Relaxed structures from a DFT study of these cases:
- dicarbonyl(methylcyclopentadienyl)(nitrosyl)molybdenum adsorbed on a full inhibitor layer of (dimethylamino)trimethylsilane (bound by SiMe3(NMe2) → SiC5H14N* + ½ H2; 2.0 per nm²) on bare Mo(110)
- the reaction Mo(MeCp)(CO)2(NO) → O* + C8H7MoNO2* (Mo(MeCp)(CO)2(NO) = dicarbonyl(methylcyclopentadienyl)(nitrosyl)molybdenum) at a full inhibitor layer of (dimethylamino)trimethylsilane (bound by SiMe3(NMe2) → SiC5H14N* + ½ H2; 2.0 per nm²) on bare Mo(110)
- the reaction Mo(MeCp)(CO)2(NO) → Mo(MeCp)(CO)2(NO)* (between the inhibitors; Mo(MeCp)(CO)2(NO) = dicarbonyl(methylcyclopentadienyl)(nitrosyl)molybdenum) at a full inhibitor layer of (dimethylamino)trimethylsilane (bound by SiMe3(NMe2) → SiC5H14N* + ½ H2; 2.0 per nm²) on bare Mo(110)
- the reaction [C5H14NSi]* + Mo(MeCp)(CO)2(NO) → MeCp* + [C5H14NSi]Mo(CO)2(NO)* (Mo(MeCp)(CO)2(NO) = dicarbonyl(methylcyclopentadienyl)(nitrosyl)molybdenum) at a full inhibitor layer of (dimethylamino)trimethylsilane (bound by SiMe3(NMe2) → SiC5H14N* + ½ H2; 2.0 per nm²) on bare Mo(110)
- dicarbonyl(methylcyclopentadienyl)(nitrosyl)molybdenum adsorbed on a full inhibitor layer of (dimethylamino)trimethylsilane (bound by SiMe3(NMe2) → SiC5H14N* + ½ H2; 2.0 per nm²), less one molecule per cell, on bare Mo(110)
- the reaction Mo(MeCp)(CO)2(NO) → O* + C8H7MoNO2* (Mo(MeCp)(CO)2(NO) = dicarbonyl(methylcyclopentadienyl)(nitrosyl)molybdenum) at a full inhibitor layer of (dimethylamino)trimethylsilane (bound by SiMe3(NMe2) → SiC5H14N* + ½ H2; 2.0 per nm²), less one molecule per cell, on bare Mo(110)

They can include metastable forms and reference structures, such as a clean host or a free molecule. Learned potentials proposed many of the starting structures, and made any amorphous part.

A slab (C23H49Mo89N4O3Si3), relaxed in r2SCAN+rVV10 with the first 44 atoms held:
171
Lattice="12.9631 0 0 -6.1003 11.8623 0 0 0 30" pbc="T T F"
Mo 6.482 0 6
Mo 9.15 0.539 6
Mo 11.819 1.078 6
Mo 1.525 1.618 6
Mo 4.194 2.157 6
Mo 6.863 2.696 6
Mo 9.532 3.235 6
Mo -0.762 3.774 6
Mo 1.906 4.314 6
Mo 4.575 4.853 6
Mo 7.244 5.392 6
Mo -3.05 5.931 6
Mo -0.381 6.47 6
Mo 2.288 7.01 6
Mo 4.957 7.549 6
Mo 7.625 8.088 6
Mo -2.669 8.627 6
Mo 0 9.166 6
Mo 2.669 9.706 6
Mo 5.338 10.245 6
Mo -4.957 10.784 6
Mo -2.288 11.323 6
Mo 0 0 8.223
Mo 2.669 0.539 8.223
Mo 5.338 1.078 8.223
Mo 8.007 1.618 8.223
Mo 10.676 2.157 8.223
Mo 0.381 2.696 8.223
Mo 3.05 3.235 8.223
Mo 5.719 3.774 8.223
Mo 8.388 4.314 8.223
Mo -1.906 4.853 8.223
Mo 0.763 5.392 8.223
Mo 3.431 5.931 8.223
Mo 6.1 6.47 8.223
Mo 8.769 7.01 8.223
Mo -1.525 7.549 8.223
Mo 1.144 8.088 8.223
Mo 3.813 8.627 8.223
Mo 6.482 9.166 8.223
Mo -3.813 9.706 8.223
Mo -1.144 10.245 8.223
Mo 1.525 10.784 8.223
Mo 4.194 11.323 8.223
Mo 6.481 0.007 10.436
Mo 11.83 1.068 10.441
Mo 4.192 2.129 10.444
Mo 4.57 4.831 10.445
Mo 7.237 5.412 10.431
Mo -0.355 6.477 10.424
Mo 9.166 0.544 10.497
Mo 1.532 1.627 10.469
Mo 6.861 2.694 10.457
Mo 9.515 3.214 10.468
Mo -0.778 3.757 10.464
Mo 1.903 4.308 10.453
Mo -3.038 5.941 10.464
Mo 2.31 7.037 10.482
Mo 4.961 7.547 10.455
Mo 7.637 8.106 10.462
Mo -2.656 8.625 10.472
Mo -0.002 9.16 10.47
Mo 2.674 9.71 10.464
Mo 5.319 10.217 10.496
Mo -4.94 10.806 10.459
Mo -2.296 11.321 10.455
Mo 5.667 3.785 12.536
Mo -1.887 4.893 12.53
Mo 6.115 6.456 12.546
Mo 0.016 0.027 12.581
Mo 5.328 1.071 12.561
Mo 0.324 2.657 12.599
Mo 2.996 3.28 12.612
Mo 8.426 4.314 12.609
Mo 0.794 5.378 12.605
Mo 3.453 5.977 12.554
Mo 8.74 6.963 12.609
Mo 1.104 8.014 12.607
Mo 6.532 9.185 12.576
Mo -3.732 9.709 12.628
Mo -1.074 10.261 12.584
Mo 1.53 10.739 12.617
Mo 4.236 11.37 12.617
Mo 2.663 0.558 12.745
Mo 7.942 1.605 12.669
Mo -1.579 7.59 12.673
Mo 10.647 2.141 12.786
Mo 3.871 8.589 12.848
C 1.514 3.542 14.399
C -3.159 7.954 14.439
C 3.023 10.321 14.383
C 8.828 2.913 14.461
H 0.564 2.958 14.637
H 8.522 4.013 14.572
H 8.869 7.314 14.611
H 2.009 10.779 14.624
H -3.524 9.005 14.672
H 3.72 11.164 14.676
H 1.295 4.559 14.801
H 6.716 8.567 14.857
C 10.154 2.548 15.003
C 7.898 1.962 15.066
H 10.958 3.275 15.108
H -0.335 6.283 15.056
N 2.741 0.924 15.184
H 6.845 2.189 15.166
H 4.932 3.579 15.206
H 5.765 6.413 15.162
H 0.946 8.163 15.218
N 4.652 8.211 15.157
H 5.739 10.039 15.177
H 4.861 0.916 15.268
H 4.023 6.209 15.336
C 5.869 8.987 15.44
H -4.388 10.958 15.434
H -2.003 11.193 15.368
H 0.676 0.525 15.45
H -1.573 5.141 15.554
C 4.862 6.841 15.624
C 4.012 0.369 15.689
Si 2.596 2.68 15.666
H 2.023 6.858 15.679
Si 3.197 9.056 15.745
C 1.641 0.13 15.781
C -1.046 6.047 15.861
C 1.754 7.89 15.91
C 8.623 1.186 16.019
C 9.956 1.536 16.002
Si -2.216 7.513 15.973
C 4.269 3.423 16.061
H -0.637 9.413 16.065
H 11.594 0.193 16.348
H 8.016 6.061 16.332
H 4.083 4.395 16.525
H 9.414 4.979 16.491
H 6.151 8.916 16.5
H 8.183 0.436 16.665
H -0.349 5.765 16.7
H 4.995 6.803 16.717
H 4.071 0.419 16.788
H 4.785 2.815 16.809
C -1.358 8.975 16.76
H 1.679 0.15 16.879
C 11.05 1.002 16.853
H 1.356 7.924 16.929
C 8.84 5.758 16.992
H -2.078 9.747 17.034
H 11.775 1.786 17.075
H 0.702 2.404 17.316
C 1.728 2.771 17.329
N -3.264 6.912 17.333
H 8.122 8.343 17.335
C 3.524 9.694 17.471
H 1.692 3.822 17.634
H 4.394 10.341 17.557
H -0.809 8.71 17.678
H 10.672 0.625 17.803
H 2.658 10.245 17.846
H 8.422 5.334 17.908
C 8.876 7.925 18.015
H 2.267 2.235 18.116
H 3.663 8.837 18.139
H -3.468 8.733 18.399
Mo -1.356 6.222 18.46
N -1.641 4.49 18.836
H 8.361 7.464 18.861
C 0.505 6.189 19.109
O -1.732 3.397 19.275
O 1.605 6.185 19.473
C -1.856 6.851 20.244
O -2.144 7.179 21.315

A slab (C15H42Mo88N3Si3), relaxed in r2SCAN+rVV10 with the first 44 atoms held:
151
Lattice="12.9631 0 0 -6.1003 11.8623 0 0 0 25" pbc="T T F"
Mo 6.482 0 6
Mo 9.15 0.539 6
Mo 11.819 1.078 6
Mo 1.525 1.618 6
Mo 4.194 2.157 6
Mo 6.863 2.696 6
Mo 9.532 3.235 6
Mo -0.762 3.774 6
Mo 1.906 4.314 6
Mo 4.575 4.853 6
Mo 7.244 5.392 6
Mo -3.05 5.931 6
Mo -0.381 6.47 6
Mo 2.288 7.01 6
Mo 4.957 7.549 6
Mo 7.625 8.088 6
Mo -2.669 8.627 6
Mo 0 9.166 6
Mo 2.669 9.706 6
Mo 5.338 10.245 6
Mo -4.957 10.784 6
Mo -2.288 11.323 6
Mo 0 0 8.223
Mo 2.669 0.539 8.223
Mo 5.338 1.078 8.223
Mo 8.007 1.618 8.223
Mo 10.676 2.157 8.223
Mo 0.381 2.696 8.223
Mo 3.05 3.235 8.223
Mo 5.719 3.774 8.223
Mo 8.388 4.314 8.223
Mo -1.906 4.853 8.223
Mo 0.763 5.392 8.223
Mo 3.431 5.931 8.223
Mo 6.1 6.47 8.223
Mo 8.769 7.01 8.223
Mo -1.525 7.549 8.223
Mo 1.144 8.088 8.223
Mo 3.813 8.627 8.223
Mo 6.482 9.166 8.223
Mo -3.813 9.706 8.223
Mo -1.144 10.245 8.223
Mo 1.525 10.784 8.223
Mo 4.194 11.323 8.223
Mo 11.818 1.07 10.448
Mo 9.529 3.241 10.444
Mo 7.237 5.394 10.448
Mo -0.356 6.474 10.441
Mo 4.956 7.554 10.448
Mo 9.152 0.531 10.465
Mo 1.534 1.624 10.468
Mo 4.195 2.133 10.455
Mo 6.866 2.69 10.459
Mo -0.762 3.778 10.459
Mo 1.905 4.309 10.461
Mo 4.573 4.84 10.451
Mo -3.033 5.942 10.468
Mo 2.299 7.027 10.46
Mo 7.634 8.103 10.465
Mo -2.659 8.622 10.48
Mo -0.003 9.165 10.475
Mo 2.673 9.717 10.476
Mo 5.335 10.224 10.47
Mo -4.944 10.806 10.465
Mo -2.294 11.32 10.46
Mo 0.375 11.857 10.452
Mo 12.953 0.013 12.569
Mo 5.325 1.083 12.573
Mo 7.996 1.676 12.56
Mo 10.679 2.181 12.586
Mo 0.327 2.672 12.595
Mo 3.006 3.275 12.617
Mo 5.694 3.79 12.588
Mo 8.395 4.308 12.612
Mo -1.921 4.843 12.575
Mo 0.795 5.42 12.605
Mo 3.468 5.972 12.568
Mo 6.125 6.439 12.562
Mo 8.731 6.957 12.592
Mo 1.135 8.087 12.595
Mo 6.487 9.176 12.589
Mo -3.745 9.715 12.626
Mo -1.081 10.283 12.589
Mo 4.149 11.393 12.631
Mo -1.561 7.566 12.687
Mo 3.813 8.582 12.712
Mo 1.537 10.777 12.664
Mo 2.669 0.548 12.755
C 1.527 3.536 14.386
C -3.105 7.918 14.376
H 8.829 7.424 14.513
H 0.539 3.014 14.617
H -3.341 8.996 14.648
C 2.838 11.284 14.578
H 9.6 0.281 14.813
H 1.357 4.558 14.798
H 6.257 8.37 14.752
H 1.831 11.733 14.764
H 5.75 10.09 15.001
N 4.179 8.663 15.088
N 2.61 0.845 15.19
H 0.504 0.585 15.333
H 5.028 3.007 15.301
H 4.708 6.631 15.292
C 5.581 9.055 15.317
H 4.716 0.678 15.427
H -1.066 5.199 15.366
H 0.94 8.647 15.449
H -4.651 10.952 15.374
H 2.981 6.966 15.501
H -2.271 11.019 15.513
C 1.423 0.128 15.716
Si 2.552 2.61 15.654
H 8.454 4.523 15.651
H -0.086 6.627 15.654
C 3.984 7.338 15.716
C 3.802 0.21 15.798
Si 3.068 9.917 15.792
C 4.26 3.271 16.032
C -0.958 6.077 16.01
Si -2.472 7.17 16.03
H 4.203 4.363 16.058
H 7.229 6.596 16.106
H 10.075 4.311 16.329
C 1.464 9.113 16.289
H 5.87 8.954 16.372
C 9.104 4.769 16.511
N 9.222 6.2 16.71
H -1.384 9.267 16.722
H 0.811 9.907 16.666
H 1.401 0.146 16.814
H 4.136 7.386 16.805
H 3.777 0.28 16.896
C 7.924 6.8 16.939
H 4.582 2.928 17.02
H -0.771 5.733 17.035
H 8.01 7.883 17.051
H 1.587 8.377 17.086
H 0.577 2.488 17.211
C -2.142 8.62 17.166
H 4.761 11.163 17.159
C 1.634 2.746 17.292
H -3.033 9.228 17.342
H 8.662 4.296 17.399
C 3.872 10.561 17.364
H 1.691 3.789 17.619
H 7.466 6.402 17.854
H 3.156 11.207 17.88
H 2.08 2.136 18.082
H -1.769 8.275 18.134
H 4.153 9.765 18.059

A slab (C23H49Mo89N4O3Si3, net moment 0.9 μB), relaxed in r2SCAN+rVV10 with the first 44 atoms held:
171
Lattice="12.9631 0 0 -6.1003 11.8623 0 0 0 30" pbc="T T F"
Mo 6.482 0 6
Mo 9.15 0.539 6
Mo 11.819 1.078 6
Mo 1.525 1.618 6
Mo 4.194 2.157 6
Mo 6.863 2.696 6
Mo 9.532 3.235 6
Mo -0.762 3.774 6
Mo 1.906 4.314 6
Mo 4.575 4.853 6
Mo 7.244 5.392 6
Mo -3.05 5.931 6
Mo -0.381 6.47 6
Mo 2.288 7.01 6
Mo 4.957 7.549 6
Mo 7.625 8.088 6
Mo -2.669 8.627 6
Mo 0 9.166 6
Mo 2.669 9.706 6
Mo 5.338 10.245 6
Mo -4.957 10.784 6
Mo -2.288 11.323 6
Mo 0 0 8.223
Mo 2.669 0.539 8.223
Mo 5.338 1.078 8.223
Mo 8.007 1.618 8.223
Mo 10.676 2.157 8.223
Mo 0.381 2.696 8.223
Mo 3.05 3.235 8.223
Mo 5.719 3.774 8.223
Mo 8.388 4.314 8.223
Mo -1.906 4.853 8.223
Mo 0.763 5.392 8.223
Mo 3.431 5.931 8.223
Mo 6.1 6.47 8.223
Mo 8.769 7.01 8.223
Mo -1.525 7.549 8.223
Mo 1.144 8.088 8.223
Mo 3.813 8.627 8.223
Mo 6.482 9.166 8.223
Mo -3.813 9.706 8.223
Mo -1.144 10.245 8.223
Mo 1.525 10.784 8.223
Mo 4.194 11.323 8.223
Mo 6.481 0.007 10.436
Mo 11.831 1.067 10.44
Mo 4.192 2.129 10.443
Mo 4.57 4.832 10.445
Mo 7.236 5.411 10.43
Mo -0.355 6.477 10.424
Mo 9.165 0.544 10.496
Mo 1.532 1.626 10.469
Mo 6.861 2.694 10.457
Mo 9.515 3.215 10.466
Mo -0.778 3.757 10.464
Mo 1.903 4.308 10.454
Mo -3.038 5.942 10.464
Mo 2.31 7.037 10.482
Mo 4.962 7.547 10.455
Mo 7.637 8.105 10.463
Mo -2.656 8.625 10.473
Mo -0.002 9.16 10.471
Mo 2.674 9.71 10.464
Mo 5.319 10.217 10.496
Mo -4.94 10.805 10.459
Mo -2.295 11.32 10.454
Mo 5.666 3.785 12.536
Mo -1.885 4.893 12.53
Mo 6.115 6.456 12.546
Mo 0.016 0.026 12.581
Mo 5.327 1.071 12.561
Mo 0.323 2.657 12.598
Mo 2.996 3.28 12.612
Mo 8.428 4.315 12.607
Mo 0.793 5.377 12.606
Mo 3.454 5.979 12.554
Mo 8.742 6.961 12.61
Mo 1.104 8.014 12.605
Mo 6.532 9.185 12.578
Mo -3.733 9.708 12.629
Mo -1.074 10.261 12.582
Mo 1.53 10.741 12.616
Mo 4.236 11.371 12.616
Mo 2.662 0.56 12.745
Mo 7.941 1.606 12.668
Mo -1.579 7.588 12.673
Mo 10.649 2.141 12.783
Mo 3.871 8.589 12.851
C 1.511 3.55 14.395
C -3.149 7.94 14.445
C 3.024 10.323 14.381
C 8.829 2.915 14.459
H 0.562 2.965 14.636
H 8.522 4.014 14.571
H 8.883 7.297 14.617
H 2.011 10.781 14.623
H -3.518 8.989 14.677
H 3.721 11.168 14.672
H 1.29 4.566 14.798
H 6.716 8.556 14.845
C 10.157 2.551 14.995
C 7.902 1.966 15.069
H 10.959 3.279 15.104
H -0.31 6.318 15.054
N 2.735 0.936 15.177
H 6.849 2.189 15.171
H 4.938 3.564 15.198
H 5.754 6.407 15.161
H 0.941 8.196 15.24
N 4.65 8.212 15.156
H 5.748 10.033 15.175
H 4.856 0.924 15.259
H 4.009 6.213 15.335
H 0.67 0.537 15.441
C 5.873 8.98 15.434
H -4.393 10.969 15.431
H -2.013 11.204 15.364
H -1.535 5.155 15.526
C 4.853 6.84 15.623
C 4.005 0.38 15.682
Si 2.593 2.69 15.667
H 2.011 6.876 15.673
C 1.634 0.143 15.775
Si 3.201 9.064 15.751
C -1.02 6.061 15.853
C 1.754 7.906 15.92
C 8.631 1.185 16.014
C 9.965 1.533 15.99
Si -2.203 7.512 15.994
H -0.68 9.455 16.027
C 4.272 3.425 16.052
H 11.577 0.158 16.326
H 8.012 6.086 16.329
H 9.407 4.992 16.432
H 4.095 4.403 16.507
H 6.163 8.903 16.492
H 8.193 0.436 16.662
H -0.319 5.782 16.689
H 4.986 6.802 16.716
C -1.375 9.007 16.74
H 4.066 0.431 16.78
C 11.066 0.991 16.825
H 4.779 2.818 16.808
H 1.669 0.167 16.872
H 1.364 7.929 16.943
H 11.815 1.762 17.011
C 8.843 5.755 16.967
H -2.116 9.76 17.009
H 0.701 2.435 17.324
C 1.732 2.787 17.329
N -3.246 6.888 17.34
H 8.154 8.334 17.41
C 3.538 9.71 17.47
H 1.711 3.837 17.637
H 4.418 10.344 17.554
H -0.816 8.758 17.652
H 10.705 0.647 17.793
H 2.681 10.279 17.84
H 8.435 5.299 17.872
H 2.269 2.244 18.112
C -4.049 7.886 18.065
H 3.661 8.857 18.146
Mo -1.365 6.073 18.463
H -3.415 8.674 18.465
N -1.679 4.32 18.757
H 8.408 7.403 18.903
C 0.482 5.998 19.127
O 11.191 3.233 19.219
O 1.579 5.976 19.502
C -1.854 6.623 20.27
O -2.131 6.916 21.355

A slab (C18H35Mo89N3O3Si2), relaxed in r2SCAN+rVV10 with the first 44 atoms held:
150
Lattice="12.9631 0 0 -6.1003 11.8623 0 0 0 25" pbc="T T F"
Mo 6.482 0 6
Mo 9.15 0.539 6
Mo 11.819 1.078 6
Mo 1.525 1.618 6
Mo 4.194 2.157 6
Mo 6.863 2.696 6
Mo 9.532 3.235 6
Mo -0.762 3.774 6
Mo 1.906 4.314 6
Mo 4.575 4.853 6
Mo 7.244 5.392 6
Mo -3.05 5.931 6
Mo -0.381 6.47 6
Mo 2.288 7.01 6
Mo 4.957 7.549 6
Mo 7.625 8.088 6
Mo -2.669 8.627 6
Mo 0 9.166 6
Mo 2.669 9.706 6
Mo 5.338 10.245 6
Mo -4.957 10.784 6
Mo -2.288 11.323 6
Mo 0 0 8.223
Mo 2.669 0.539 8.223
Mo 5.338 1.078 8.223
Mo 8.007 1.618 8.223
Mo 10.676 2.157 8.223
Mo 0.381 2.696 8.223
Mo 3.05 3.235 8.223
Mo 5.719 3.774 8.223
Mo 8.388 4.314 8.223
Mo -1.906 4.853 8.223
Mo 0.763 5.392 8.223
Mo 3.431 5.931 8.223
Mo 6.1 6.47 8.223
Mo 8.769 7.01 8.223
Mo -1.525 7.549 8.223
Mo 1.144 8.088 8.223
Mo 3.813 8.627 8.223
Mo 6.482 9.166 8.223
Mo -3.813 9.706 8.223
Mo -1.144 10.245 8.223
Mo 1.525 10.784 8.223
Mo 4.194 11.323 8.223
Mo 4.19 2.152 10.438
Mo 6.845 2.736 10.449
Mo -0.758 3.749 10.447
Mo 4.555 4.857 10.445
Mo 4.991 7.551 10.445
Mo 7.633 8.091 10.403
Mo -2.673 8.613 10.447
Mo 5.351 10.204 10.429
Mo 6.481 0.025 10.458
Mo 9.131 0.554 10.453
Mo 11.821 1.075 10.46
Mo 1.541 1.621 10.454
Mo 9.539 3.227 10.482
Mo 1.885 4.314 10.455
Mo 7.256 5.402 10.476
Mo 9.905 5.917 10.458
Mo -0.4 6.461 10.453
Mo 2.296 7.025 10.479
Mo 0.024 9.183 10.503
Mo 2.698 9.725 10.489
Mo -4.936 10.783 10.465
Mo -2.272 11.331 10.468
Mo 0.065 0.081 12.559
Mo 5.397 1.077 12.632
Mo 8.05 1.706 12.597
Mo 0.364 2.675 12.63
Mo 3.059 3.278 12.593
Mo 5.676 3.754 12.563
Mo -1.98 4.806 12.596
Mo 0.796 5.369 12.626
Mo 3.466 5.97 12.556
Mo 6.088 6.516 12.55
Mo 8.838 7.007 12.599
Mo -1.519 7.554 12.636
Mo -3.77 9.712 12.578
Mo -1.194 10.184 12.611
Mo 4.346 11.327 12.592
Mo 2.631 0.564 12.723
Mo 10.671 2.229 12.718
Mo 8.268 4.388 12.745
Mo 1.05 7.976 12.67
Mo 3.754 8.618 12.745
Mo 6.533 9.158 12.65
Mo 1.565 10.847 12.802
O -0.159 11.374 13.843
N 2.078 9.132 13.913
C 9.104 0.236 14.072
C 5.025 9.822 14.207
C -2.595 6.385 14.321
O 9.249 1.551 14.354
C 1.475 3.473 14.419
H -1.998 5.411 14.498
H 2.599 3.649 14.555
O 6.21 9.496 14.677
H -1.872 7.138 14.751
H 1.073 4.391 14.902
H 6.416 6.327 14.951
Mo 3.245 10.314 14.978
H 5.837 4.642 15.088
N 2.518 0.761 15.158
N 7.945 4.858 15.219
H 12.255 0.513 15.256
H -4.936 10.975 15.342
H 4.575 0.324 15.39
H 4.198 2.052 15.372
H -3.215 10.564 15.421
C 6.58 5.362 15.455
Si 1.307 2.041 15.627
H 7.342 2.871 15.57
C 3.857 1.075 15.722
Si 9.179 6.096 15.724
H 7.722 8.152 15.676
C -3.968 11.304 15.719
C -0.377 1.29 15.949
H 11.836 2.087 15.89
H 9.046 3.172 15.889
C 8.051 3.594 15.984
C 8.397 7.656 16.374
H 6.391 5.522 16.527
H 3.612 7.061 16.456
H 5.221 7.794 16.517
H -3.75 8.351 16.595
H 3.827 1.072 16.819
H -2.206 4.488 16.825
H 1.449 8.755 16.84
H -4 11.337 16.819
C 2.255 9.466 16.948
H 1.193 11.43 16.895
H 9.765 0.631 17.023
H -0.393 0.88 16.966
H 7.817 3.754 17.044
C 4.241 7.773 16.996
C 3.638 9.138 16.991
C 4.356 10.373 17.045
H 5.433 10.457 17.046
C 2.119 10.879 16.966
C 3.427 11.44 17.033
C 10.192 5.372 17.13
C 1.809 2.72 17.311
H 2.736 3.295 17.283
H 7.864 7.471 17.312
H -2.048 6.13 17.445
H 1.015 3.392 17.651
H 9.591 5.107 18.002
H 4.369 7.407 18.02
H 1.913 1.937 18.068

A slab (C18H35Mo89N3O3Si2), relaxed in r2SCAN+rVV10 with the first 44 atoms held:
150
Lattice="12.9631 0 0 -6.1003 11.8623 0 0 0 25" pbc="T T F"
Mo 6.482 0 6
Mo 9.15 0.539 6
Mo 11.819 1.078 6
Mo 1.525 1.618 6
Mo 4.194 2.157 6
Mo 6.863 2.696 6
Mo 9.532 3.235 6
Mo -0.762 3.774 6
Mo 1.906 4.314 6
Mo 4.575 4.853 6
Mo 7.244 5.392 6
Mo -3.05 5.931 6
Mo -0.381 6.47 6
Mo 2.288 7.01 6
Mo 4.957 7.549 6
Mo 7.625 8.088 6
Mo -2.669 8.627 6
Mo 0 9.166 6
Mo 2.669 9.706 6
Mo 5.338 10.245 6
Mo -4.957 10.784 6
Mo -2.288 11.323 6
Mo 0 0 8.223
Mo 2.669 0.539 8.223
Mo 5.338 1.078 8.223
Mo 8.007 1.618 8.223
Mo 10.676 2.157 8.223
Mo 0.381 2.696 8.223
Mo 3.05 3.235 8.223
Mo 5.719 3.774 8.223
Mo 8.388 4.314 8.223
Mo -1.906 4.853 8.223
Mo 0.763 5.392 8.223
Mo 3.431 5.931 8.223
Mo 6.1 6.47 8.223
Mo 8.769 7.01 8.223
Mo -1.525 7.549 8.223
Mo 1.144 8.088 8.223
Mo 3.813 8.627 8.223
Mo 6.482 9.166 8.223
Mo -3.813 9.706 8.223
Mo -1.144 10.245 8.223
Mo 1.525 10.784 8.223
Mo 4.194 11.323 8.223
Mo 9.105 0.567 10.411
Mo -0.758 3.744 10.427
Mo 4.978 7.52 10.441
Mo 7.63 8.09 10.393
Mo 5.337 10.247 10.438
Mo -2.295 11.319 10.448
Mo 6.46 0.01 10.456
Mo 11.793 1.07 10.483
Mo 1.506 1.599 10.475
Mo 4.195 2.127 10.457
Mo 6.851 2.717 10.454
Mo 9.531 3.236 10.456
Mo 1.901 4.314 10.467
Mo 4.57 4.833 10.456
Mo 7.258 5.392 10.49
Mo 9.901 5.924 10.462
Mo -0.373 6.483 10.481
Mo 2.297 7.024 10.48
Mo -2.665 8.614 10.473
Mo -0.002 9.174 10.453
Mo 2.658 9.726 10.471
Mo -4.956 10.786 10.494
Mo 7.97 1.687 12.541
Mo 5.306 1.105 12.569
Mo 10.652 2.17 12.6
Mo 2.935 3.207 12.554
Mo -1.958 4.821 12.561
Mo 0.753 5.32 12.56
Mo 6.19 6.545 12.581
Mo 8.844 6.963 12.62
Mo -1.454 7.58 12.645
Mo 3.949 8.659 12.589
Mo 6.522 9.124 12.635
Mo -3.729 9.679 12.569
Mo -1.138 10.208 12.58
Mo 1.469 10.8 12.623
Mo 4.091 11.399 12.634
Mo 0.339 2.629 12.675
Mo 5.612 3.831 12.657
Mo -6.082 11.852 12.689
Mo 2.616 0.5 12.751
Mo 8.325 4.251 12.767
Mo 3.398 5.998 12.768
Mo 1.198 8.103 12.756
O 5.05 5.4 13.829
N 2.729 7.552 13.898
C 4.983 10.253 14.048
C -2.553 6.355 14.299
O 6.293 10.302 14.398
C 1.495 3.419 14.467
H 2.609 3.679 14.526
H -1.914 5.398 14.46
H -1.846 7.129 14.729
H 1.058 4.329 14.929
Mo 3.169 9.445 14.938
H 1.094 11.789 15.047
H 4.719 0.324 15.139
N 2.649 0.737 15.162
N 8.412 4.416 15.227
H 4.321 2.052 15.253
H 10.162 3.21 15.345
H 12.329 0.653 15.448
H 8.631 2.327 15.355
H 7.35 7.579 15.416
H -3.073 10.543 15.434
H 6.557 3.455 15.524
H 6.463 5.22 15.548
H -4.794 10.973 15.481
C 4.032 1.054 15.591
Si 1.484 2.032 15.721
C 9.137 3.225 15.725
Si 9.247 5.963 15.695
C 4.415 8.137 15.742
C 1.656 11.113 15.686
C 7.066 4.369 15.849
C -3.796 11.292 15.776
H 0.272 9.377 15.901
H 9.651 0.376 16.067
C -0.173 1.306 16.189
C 8.098 7.34 16.171
C 1.2 9.856 16.178
O 5.018 7.367 16.35
H 8.719 8.234 16.294
C 2.932 11.375 16.264
H -0.855 2.148 16.353
H 4.137 0.994 16.682
H 9.148 3.194 16.823
H 7.15 4.346 16.945
H -3.742 11.35 16.874
H -1.869 4.901 17.036
C 2.196 9.34 17.041
H -0.082 0.763 17.134
H 7.595 7.141 17.12
C 3.282 10.294 17.107
H 3.08 3.286 17.212
C -2.677 5.613 17.223
C 2.154 2.722 17.339
H -2.22 6.552 17.548
H 5.354 10.638 17.517
H 2.147 8.413 17.593
H 1.407 3.408 17.749
C 4.47 10.232 18.01
H 2.325 1.946 18.091
H 9.689 5.237 18.059
H 4.688 9.209 18.312
H 4.285 10.818 18.915
